Relaxed crystal structures

PdCu3 (I4/mmm), relaxed in r2SCAN:
{"group": "I4/mmm", "cell": {"a": 3.709, "c": 14.394}, "sites": [["Pd", "4e", 0, 0, 0.1251], ["Cu", "4c", 0, 0.5, 0], ["Cu", "4d", 0, 0.5, 0.25], ["Cu", "4e", 0, 0, 0.3747]]}

PdCu3 (Pm-3m), relaxed in PBEsol:
{"group": "Pm-3m", "cell": {"a": 3.654}, "sites": [["Pd", "1a", 0, 0, 0], ["Cu", "3c", 0, 0.5, 0.5]]}

Cu3Al (I4/mmm), relaxed in PBEsol:
{"group": "I4/mmm", "cell": {"a": 3.607, "c": 7.348}, "sites": [["Al", "2a", 0, 0, 0], ["Cu", "2b", 0, 0, 0.5], ["Cu", "4d", 0, 0.5, 0.25]]}

Cu3Al (P63/mmc), relaxed in r2SCAN:
{"group": "P6_3/mmc", "cell": {"a": 5.158, "c": 4.187}, "sites": [["Al", "2c", "1/3", "2/3", 0.25], ["Cu", "6h", 0.8344, 0.6688, 0.25]]}

Cu3Al (C2/m), relaxed in r2SCAN:
{"group": "C2/m", "cell": {"a": 12.916, "b": 5.149, "c": 4.468, "beta": 103.37}, "sites": [["Al", "2a", 0, 0, 0], ["Cu", "2b", 0, 0.5, 0], ["Cu", "4h", 0, 0.2512, 0.5], ["Al", "4i", 0.6679, 0, 0.7791], ["Cu", "4i", 0.167, 0, 0.7765], ["Cu", "8j", 0.1659, 0.2498, 0.2799]]}
